Relaxed structures from a DFT study of interstitial O in amorphous Ga-Zn oxide (Ga:Zn = 1:5)

They can include metastable forms and reference structures, such as a clean host or a free molecule. Learned potentials proposed many of the starting structures, and made any amorphous part.

A periodic cell (Ga12O79Zn60, charge -2), relaxed in r2SCAN:
151
Lattice="12.244 0 0 0 12.244 0 0 0 12.244" pbc="T T T"
O 2.729 9.755 0.001
O 10.29 9.974 0.216
O 5.011 12.025 0.238
Ga 0.96 3.633 0.276
Zn 7.614 2.378 0.399
Ga 3.833 8.283 0.361
Zn 5.76 10.234 0.413
Ga 8.774 9.028 0.621
O 0.056 0.465 0.727
O 0.775 5.414 0.702
O 9.433 2.378 1.023
Zn 5.716 4.342 1.161
Zn 11.251 6.317 1.174
Zn 2.633 5.819 1.297
O 9.568 5.395 1.378
Zn 11.211 11.288 1.429
O 5.244 8.771 1.635
O 3.154 1.339 1.748
O 0.337 9.914 1.705
O 0.701 2.874 1.901
O 3.938 4.598 1.915
O 2.668 7.733 1.901
Zn 2.247 9.939 1.861
Zn 5.203 0.706 1.964
Ga 1.252 1.105 1.952
O 6.281 2.431 1.958
O 9.431 11.914 2.04
O 6.416 5.856 2.363
O 8.31 9.016 2.436
Ga 9.497 1.458 2.58
Zn 8.387 5.501 2.828
O 11.108 7.35 2.818
Zn 3.465 2.934 2.929
Zn 6.718 7.766 2.88
O 6.059 11.464 2.918
Zn 7.992 10.947 3.021
Zn 4.935 9.858 3.248
Zn 12.039 9.034 3.259
O 1.013 0.256 3.544
Zn 4.968 5.319 3.541
O 3.143 10.509 3.456
O 10.825 2.101 3.66
Zn 0.278 3.557 3.672
Zn 2.282 7.205 3.687
O 8.139 1.507 3.841
Zn 9.514 8.191 3.849
Ga 6.774 2.782 3.892
O 1.21 5.588 3.858
O 5.053 3.447 4.166
Zn 11.633 6.22 4.249
O 8.217 6.885 4.241
O 2.122 3.107 4.342
O 7.947 4.209 4.319
Zn 2.677 0.121 4.439
O 5.918 8.671 4.496
O 4.386 0.904 4.631
Zn 11.9 0.899 4.739
O 3.677 6.166 4.713
O 1.155 8.5 4.677
Zn 9.644 3.311 4.789
O 11.174 4.448 4.849
O 10.818 9.273 4.756
Zn 5.969 11.989 4.861
O 7.892 11.242 4.977
Ga 2.412 4.768 5.145
Zn 2.478 9.825 5.154
Zn 8.859 0.612 5.542
Zn 7.566 5.71 5.643
Zn 4.849 7.517 5.673
O 6.502 2.224 5.928
Ga 4.626 2.266 5.895
Zn 7.021 9.64 5.86
O 10.654 12.197 5.904
Ga 12.212 8.52 6.131
O 11.29 6.891 6.188
Zn 10.028 10.418 6.203
O 2.108 11.456 6.202
O 3.606 8.815 6.328
O 0.374 1.763 6.355
O 9.313 2.387 6.488
O 3.614 3.705 6.5
O 5.593 10.92 6.509
O 5.856 6.154 6.647
O 1.323 4.899 6.711
Zn 11.59 4.917 6.692
O 8.666 9.111 6.728
Zn 1.761 2.88 7.007
Zn 9.664 7.459 7.125
Zn 0.334 11.937 7.061
O 11.833 10.03 7.158
Zn 3.752 11.297 7.23
Ga 7.659 2.46 7.358
O 8.477 5.98 7.386
O 4.387 1.023 7.477
Zn 11.017 1.981 7.504
Zn 4.492 5.095 7.575
O 1.082 8.007 7.81
Zn 6.129 12.215 7.851
O 7.817 0.773 8.035
Ga 2.885 8.515 7.963
O 10.894 3.92 8.187
Zn 1.578 6.118 8.172
Zn 6.845 6.751 8.276
O 3.471 6.831 8.464
O 11.898 0.601 8.718
O 7.422 3.624 8.717
Zn 9.061 4.666 8.721
Zn 8.567 9.431 8.753
O 2.035 2.585 8.871
O 10.236 8.085 8.947
Zn 11.916 9.066 8.889
O 3.361 10.037 8.904
O 6.854 8.615 8.989
O 9.507 10.951 9.129
Zn 3.663 1.524 9.185
O 4.337 4.462 9.391
Zn 5.262 9.691 9.569
O 5.77 11.519 9.612
Zn 8.682 0.367 9.681
O 1.035 5.351 9.853
Zn 0.861 1.46 9.97
Zn 2.579 4.035 10.035
Zn 11.559 4.36 9.976
O 6.307 6.115 10.046
Zn 11.178 11.453 9.953
Zn 6.071 3.9 10.155
Zn 4.372 6.336 10.196
O 0.372 10.139 10.361
O 9.812 5.221 10.457
O 2.466 0.44 10.566
O 4.932 2.012 10.637
Zn 10.142 7.172 10.609
Zn 2.316 10.75 10.62
Zn 6.869 7.785 10.892
Ga 5.85 0.449 10.987
O 10.141 0.427 11.063
O 12.112 2.898 11.168
Zn 1.193 6.595 11.339
O 5.173 8.699 11.26
O 7.575 0.913 11.359
O 3.159 6.734 11.68
O 11.737 7.425 11.75
O 2.606 3.341 11.827
O 8.536 7.503 11.82
O 6.966 4.111 11.947
Zn 3.388 1.533 11.984
Zn 8.573 5.245 12.012
Zn 12.111 9.299 12.082
Zn 10.927 1.736 12.209
O 7.601 10.285 12.2
Zn 8.854 11.75 12.209

A periodic cell (Ga12O79Zn60, charge -2), relaxed in HSE06:
151
Lattice="12.244 0 0 0 12.244 0 0 0 12.244" pbc="T T T"
O 2.739 9.755 0.002
O 10.283 9.981 0.23
O 5.015 12.027 0.247
Ga 0.955 3.632 0.275
Zn 7.614 2.382 0.394
Ga 3.833 8.285 0.359
Zn 5.756 10.23 0.405
Ga 8.767 9.037 0.615
O 0.056 0.476 0.741
O 0.781 5.409 0.699
O 9.427 2.376 1.031
Zn 5.732 4.337 1.175
Zn 11.25 6.31 1.173
Zn 2.652 5.815 1.268
O 9.56 5.399 1.377
Zn 11.216 11.295 1.432
O 5.236 8.775 1.632
O 3.145 1.343 1.747
O 0.331 9.911 1.709
O 0.692 2.881 1.899
O 3.942 4.592 1.911
O 2.678 7.72 1.9
Zn 2.24 9.928 1.857
Zn 5.207 0.703 1.968
Ga 1.249 1.12 1.96
O 6.287 2.432 1.964
O 9.431 11.92 2.045
O 6.412 5.857 2.371
O 8.308 9.015 2.427
Ga 9.491 1.459 2.582
Zn 8.378 5.496 2.83
O 11.114 7.333 2.821
Zn 3.469 2.933 2.933
Zn 6.718 7.768 2.886
O 6.057 11.465 2.934
Zn 7.99 10.948 3.019
Zn 4.935 9.857 3.245
Zn 12.049 9.009 3.256
O 1.016 0.27 3.543
Zn 4.958 5.306 3.537
O 3.137 10.496 3.457
O 10.813 2.099 3.66
Zn 0.289 3.582 3.666
Zn 2.28 7.191 3.681
O 8.135 1.508 3.841
Zn 9.517 8.182 3.817
Ga 6.778 2.784 3.896
O 1.208 5.584 3.872
O 5.062 3.441 4.168
O 8.221 6.884 4.238
O 2.126 3.118 4.342
O 7.95 4.204 4.325
Zn 11.64 6.225 4.272
Zn 2.678 0.104 4.438
O 5.916 8.67 4.498
O 4.381 0.907 4.631
Zn 11.905 0.917 4.737
O 3.675 6.161 4.713
O 1.155 8.489 4.681
O 10.821 9.252 4.747
Zn 9.647 3.306 4.794
O 11.172 4.447 4.848
Zn 5.981 12.004 4.866
O 7.913 11.239 4.975
Ga 2.415 4.768 5.15
Zn 2.474 9.816 5.154
Zn 8.876 0.614 5.531
Zn 7.572 5.718 5.645
Zn 4.842 7.515 5.67
O 6.5 2.212 5.932
Ga 4.628 2.259 5.893
Zn 7.025 9.652 5.855
O 10.667 12.188 5.893
Ga 12.21 8.517 6.127
O 11.298 6.89 6.199
Zn 10.032 10.407 6.165
O 2.106 11.445 6.199
O 3.61 8.82 6.331
O 0.379 1.763 6.36
O 9.311 2.378 6.491
O 3.622 3.698 6.497
O 5.603 10.934 6.507
O 5.855 6.157 6.646
O 1.335 4.899 6.715
Zn 11.603 4.906 6.685
O 8.668 9.111 6.726
Zn 1.768 2.88 7.012
Zn 9.67 7.461 7.13
O 11.826 10.018 7.149
Zn 0.321 11.93 7.056
Zn 3.754 11.293 7.221
Ga 7.659 2.45 7.356
O 8.478 5.988 7.386
O 4.378 1.019 7.477
Zn 11.023 1.979 7.504
Zn 4.496 5.088 7.573
O 1.089 8.015 7.807
Zn 6.12 12.223 7.862
O 7.808 0.778 8.049
Ga 2.886 8.519 7.958
O 10.896 3.918 8.182
Zn 1.583 6.128 8.171
Zn 6.844 6.762 8.268
O 3.471 6.839 8.456
O 11.899 0.597 8.72
O 7.427 3.624 8.702
Zn 9.066 4.665 8.711
Zn 8.581 9.425 8.74
O 2.042 2.583 8.874
Zn 11.919 9.068 8.882
O 3.362 10.03 8.901
O 10.241 8.085 8.95
O 6.853 8.621 8.986
Zn 3.662 1.512 9.191
O 9.483 10.947 9.177
O 4.336 4.473 9.396
Zn 5.265 9.697 9.572
O 5.753 11.53 9.621
Zn 8.663 0.365 9.698
O 1.036 5.352 9.846
Zn 0.864 1.462 9.965
Zn 2.582 4.03 10.038
Zn 11.559 4.358 9.97
O 6.306 6.121 10.038
Zn 11.162 11.464 9.958
Zn 6.082 3.922 10.144
Zn 4.37 6.347 10.184
O 9.813 5.226 10.448
O 0.357 10.139 10.362
O 2.458 0.434 10.569
O 4.923 2.007 10.643
Zn 10.14 7.175 10.613
Zn 2.303 10.745 10.619
Zn 6.868 7.789 10.879
Ga 5.842 0.452 10.996
O 10.135 0.44 11.074
O 12.11 2.904 11.171
Zn 1.188 6.582 11.338
O 5.173 8.699 11.261
O 7.562 0.911 11.368
O 3.161 6.741 11.677
O 2.596 3.341 11.829
O 11.737 7.424 11.752
O 8.534 7.519 11.815
O 6.968 4.114 11.944
Zn 3.379 1.533 11.982
Zn 8.582 5.243 12.005
Zn 12.091 9.298 12.082
Zn 10.927 1.742 12.216
O 7.598 10.295 12.21
Zn 8.856 11.755 12.22

A periodic cell (Ga12O78Zn60), relaxed in r2SCAN:
150
Lattice="12.244 0 0 0 12.244 0 0 0 12.244" pbc="T T T"
O 2.712 9.786 0.023
O 10.278 9.974 0.241
Ga 0.926 3.619 0.302
O 5.009 12.071 0.266
Zn 7.647 2.363 0.404
Ga 3.794 8.308 0.351
Zn 5.736 10.268 0.393
Ga 8.766 9.026 0.622
O 0.088 0.378 0.715
O 0.803 5.398 0.759
O 9.462 2.345 1.033
Zn 5.807 4.372 1.154
Zn 2.704 5.779 1.189
Zn 11.275 6.307 1.226
O 9.598 5.362 1.419
Zn 11.204 11.261 1.482
O 5.157 8.85 1.656
O 3.143 1.384 1.796
O 0.325 9.888 1.754
Ga 1.244 1.091 1.935
O 0.547 2.804 1.876
O 4.063 4.676 1.867
O 2.651 7.662 1.889
Zn 2.222 10.032 1.854
Zn 5.221 0.748 1.984
O 6.3 2.458 1.983
O 9.427 11.907 2.06
O 8.23 9.018 2.443
O 6.485 5.947 2.451
Ga 9.471 1.454 2.603
Zn 6.582 7.864 2.687
Zn 3.476 3.032 2.849
Zn 8.403 5.527 2.852
O 11.138 7.309 2.858
Zn 7.955 11.012 3.013
O 6.03 11.492 2.963
Zn 12.067 8.93 3.283
Zn 4.923 9.903 3.325
Zn 5.003 5.333 3.545
O 3.093 10.45 3.508
O 1.046 0.318 3.574
O 10.788 2.054 3.731
Zn 0.122 3.425 3.679
Zn 2.487 7.4 3.705
O 8.117 1.503 3.869
Ga 6.743 2.788 3.923
Zn 9.421 8.449 3.857
O 2.025 3.765 3.967
O 5 3.473 4.177
O 7.92 4.213 4.338
Zn 2.709 0.066 4.426
Zn 10.715 6.292 4.401
O 8.723 6.739 4.425
O 5.975 8.631 4.472
O 4.373 0.903 4.665
O 3.621 6.197 4.691
O 1.169 8.366 4.713
Zn 11.919 0.846 4.787
Zn 9.625 3.309 4.818
O 11.178 4.499 4.786
O 10.855 9.288 4.797
Zn 6.01 12.026 4.898
O 7.929 11.239 4.985
Zn 2.373 9.815 5.221
Ga 2.66 4.719 5.344
Zn 8.896 0.593 5.574
Zn 7.617 5.689 5.684
Zn 4.894 7.552 5.706
O 6.492 2.221 5.937
Zn 7.041 9.651 5.873
Ga 4.638 2.175 5.989
O 10.724 12.204 6.017
O 0.328 2.088 6.175
Ga 12.198 8.424 6.159
O 2.081 11.462 6.226
O 11.231 6.848 6.289
O 3.599 8.813 6.316
Zn 10.055 10.41 6.317
O 9.306 2.376 6.496
O 5.596 10.91 6.503
O 3.634 3.642 6.559
O 5.864 6.145 6.62
Zn 11.655 4.873 6.653
O 1.387 4.984 6.677
O 8.663 9.103 6.751
Zn 1.676 2.913 7.15
Zn 0.329 11.803 7.113
Zn 9.633 7.459 7.233
O 11.851 9.943 7.186
Zn 3.752 11.269 7.249
Ga 7.657 2.444 7.374
O 8.456 5.968 7.45
O 4.39 0.982 7.523
Zn 11.047 1.971 7.457
Zn 4.58 5.096 7.653
O 1.098 7.97 7.841
Zn 6.146 12.153 7.89
O 7.812 0.751 8.027
Ga 2.898 8.493 7.967
O 10.93 3.916 8.166
Zn 1.607 6.105 8.232
Zn 6.855 6.766 8.301
O 3.515 6.816 8.451
O 11.984 0.617 8.655
O 7.428 3.61 8.729
Zn 9.087 4.635 8.735
Zn 8.566 9.463 8.797
O 2.064 2.595 8.939
Zn 11.933 9.009 8.935
O 3.364 10.021 8.904
O 10.213 8.111 9.025
O 6.864 8.626 9.026
O 9.566 10.989 8.994
Zn 3.681 1.503 9.232
O 4.349 4.446 9.427
Zn 5.258 9.68 9.597
Zn 8.716 0.371 9.661
O 5.754 11.512 9.653
O 1.055 5.322 9.887
Zn 11.209 11.457 9.906
Zn 0.872 1.45 10.01
Zn 11.575 4.326 9.968
Zn 2.611 4.032 10.122
O 6.296 6.113 10.056
Zn 6.096 3.888 10.179
Zn 4.375 6.341 10.211
O 0.372 10.136 10.372
O 9.845 5.2 10.466
O 2.482 0.442 10.595
Zn 2.302 10.757 10.619
O 4.951 2.028 10.667
Zn 10.137 7.151 10.658
Zn 6.869 7.768 10.916
O 10.169 0.404 11.033
Ga 5.872 0.465 11.007
O 12.122 2.867 11.171
O 5.172 8.701 11.296
O 7.605 0.905 11.358
Zn 1.155 6.586 11.357
O 3.133 6.765 11.652
O 11.73 7.424 11.795
O 2.609 3.35 11.915
O 8.523 7.485 11.864
Zn 3.409 1.534 12.015
O 7.024 4.106 11.957
Zn 8.653 5.196 12.036
Zn 12.102 9.306 12.102
Zn 10.957 1.681 12.23
O 7.591 10.296 12.234
Zn 8.879 11.743 12.203
